Relaxed surfaces of PtNiFe2 (P4/mmm)

Miller indices refer to the conventional cell with roughly a = 2.7 Å, c = 7.2 Å. A slab's termination, or an adsorbate's site, needn't be the most stable one. Unless it was free, the lattice is the bulk crystal's, which may come from another functional.

A (102) slab (10 Fe, 5 Ni and 5 Pt atoms, net moment 36.9 μB), relaxed in r2SCAN:
20
Lattice="2.6544 0 0 0 8.9255 0 0 0 22.8995" pbc="T T F"
Fe 1.327 4.146 6.954
Fe 1.327 8.745 7.213
Ni 0 1.969 7.345
Pt 0 6.476 7.301
Pt 0 4.109 9.162
Fe 1.327 1.765 9.343
Ni 0 8.537 9.275
Fe 1.327 6.398 9.494
Fe 1.327 0.291 11.404
Pt 0 2.61 11.45
Ni 0 7.073 11.45
Fe 1.327 4.93 11.496
Fe 1.327 7.748 13.406
Fe 1.327 3.456 13.557
Ni 0 5.609 13.625
Pt 0 1.112 13.738
Ni 0 3.252 15.555
Pt 0 7.67 15.598
Fe 1.327 5.402 15.687
Fe 1.327 1.075 15.946

A (101) slab (20 Fe, 10 Ni and 10 Pt atoms, net moment 72.9 μB), relaxed in r2SCAN:
40
Lattice="2.6544 0 0 0 15.3007 0 0 0 26.6674" pbc="T T F"
Ni 0 3.279 7.402
Fe 1.327 1.322 7.874
Fe 1.327 8.973 8.047
Pt 0 6.769 8.319
Pt 0 14.433 8.29
Fe 1.327 12.126 8.815
Fe 1.327 4.502 8.984
Ni 0 2.399 9.678
Ni 0 10.2 9.674
Fe 1.327 0.313 10.282
Fe 1.327 8.068 10.281
Pt 0 5.8 10.85
Pt 0 13.304 10.757
Fe 1.327 3.526 11.478
Fe 1.327 11.137 11.536
Ni 0 1.481 12.072
Ni 0 9.151 12.147
Fe 1.327 14.761 12.656
Fe 1.327 7.137 12.803
Pt 0 4.887 13.334
Pt 0 12.538 13.334
Fe 1.327 2.638 13.864
Fe 1.327 10.314 14.011
Ni 0 0.624 14.52
Ni 0 8.294 14.595
Fe 1.327 13.939 15.131
Fe 1.327 6.249 15.19
Pt 0 3.975 15.817
Pt 0 11.772 15.911
Fe 1.327 1.707 16.386
Fe 1.327 9.462 16.385
Ni 0 7.376 16.989
Ni 0 14.875 16.993
Fe 1.327 5.273 17.683
Fe 1.327 12.95 17.852
Pt 0 3.006 18.349
Pt 0 10.643 18.377
Fe 1.327 0.802 18.62
Fe 1.327 8.453 18.793
Ni 0 6.496 19.266

A (100) slab (16 Fe, 8 Ni and 8 Pt atoms, net moment 59.1 μB), relaxed in r2SCAN:
32
Lattice="2.6544 0 0 0 14.3503 0 0 0 24.8375" pbc="T T F"
Fe 1.327 1.931 7.344
Fe 1.327 5.244 7.344
Pt 0 7.214 8.355
Pt 0 14.311 8.355
Ni 0 3.588 8.523
Ni 0 10.763 8.658
Fe 1.327 9.087 9.698
Fe 1.327 12.438 9.698
Fe 1.327 1.825 9.751
Fe 1.327 5.35 9.751
Ni 0 3.588 11.056
Pt 0 7.289 11.088
Ni 0 10.763 11.135
Pt 0 14.236 11.088
Fe 1.327 1.924 12.339
Fe 1.327 5.251 12.339
Fe 1.327 9.099 12.499
Fe 1.327 12.427 12.499
Pt 0 0.114 13.75
Ni 0 3.588 13.703
Pt 0 7.061 13.75
Ni 0 10.763 13.781
Fe 1.327 1.912 15.139
Fe 1.327 5.263 15.139
Fe 1.327 9 15.086
Fe 1.327 12.525 15.086
Ni 0 3.588 16.179
Ni 0 10.763 16.314
Pt 0 0.039 16.483
Pt 0 7.136 16.483
Fe 1.327 9.106 17.493
Fe 1.327 12.419 17.493

A (103) slab (24 Fe, 12 Ni and 12 Pt atoms, net moment 89 μB), relaxed in r2SCAN:
48
Lattice="2.6544 0 0 0 21.4377 0 0 0 24.8809" pbc="T T F"
Ni 0 3.266 7.43
Fe 1.327 15.578 7.42
Fe 1.327 5.312 7.521
Pt 0 17.839 7.996
Pt 0 7.411 8.363
Fe 1.327 19.996 8.423
Fe 1.327 9.573 8.676
Ni 0 0.503 8.94
Fe 1.327 13.44 8.893
Fe 1.327 2.535 9.28
Ni 0 11.427 9.332
Pt 0 15.557 9.629
Pt 0 4.838 9.705
Fe 1.327 17.778 10.229
Fe 1.327 6.978 10.536
Ni 0 19.877 10.521
Ni 0 9.104 10.728
Fe 1.327 0.521 11.038
Pt 0 13.43 11.303
Fe 1.327 11.159 11.358
Pt 0 2.835 11.54
Fe 1.327 15.818 11.945
Fe 1.327 5.061 12.154
Ni 0 17.95 12.3
Ni 0 7.178 12.581
Fe 1.327 20.067 12.727
Fe 1.327 9.31 12.936
Pt 0 0.856 13.341
Fe 1.327 13.968 13.523
Pt 0 11.698 13.578
Fe 1.327 3.169 13.842
Ni 0 16.024 14.153
Fe 1.327 18.15 14.345
Ni 0 5.251 14.36
Fe 1.327 7.35 14.652
Pt 0 20.29 15.176
Pt 0 9.571 15.252
Ni 0 13.701 15.549
Fe 1.327 1.155 15.601
Ni 0 3.187 15.941
Fe 1.327 11.687 15.988
Fe 1.327 15.555 16.205
Fe 1.327 5.132 16.458
Pt 0 17.717 16.517
Pt 0 7.289 16.885
Fe 1.327 19.816 17.36
Ni 0 0.424 17.451
Fe 1.327 9.549 17.461
